Relaxed structures from a DFT study of these cases:
- the reaction Hf* + 4 Cl* + 2 CO(g) → Hf vacancy + HfCl4(CO)2(g) at a top Hf atom (originally bonded to 4 O and 3 Cl) on chlorinated monoclinic HfO2(-111), with 9.2 Cl per nm²
- a top Hf atom (originally bonded to 4 O and 3 Cl) carrying 1 CO on chlorinated monoclinic HfO2(-111), with 9.2 Cl per nm²
- the reaction Hf* + 4 Cl* → Hf vacancy + HfCl4(g) at a top Hf atom (originally bonded to 4 O and 3 Cl) on chlorinated monoclinic HfO2(-111), with 9.2 Cl per nm²

They can include metastable forms and reference structures, such as a clean host or a free molecule. Learned potentials proposed many of the starting structures, and made any amorphous part.

A molecule (2 C, 4 Cl, 1 Hf and 2 O atoms), relaxed in r2SCAN+rVV10:
9
pbc="F F F"
Hf -0.388 -0.084 -0.708
Cl -1.07 -2.069 -1.715
Cl -2.017 0.134 1.019
Cl -1.05 1.612 -2.16
Cl 1.96 -0.146 -1.123
C 0.468 1.808 0.631
O 0.838 2.703 1.198
C 0.449 -1.61 1.046
O 0.81 -2.347 1.811
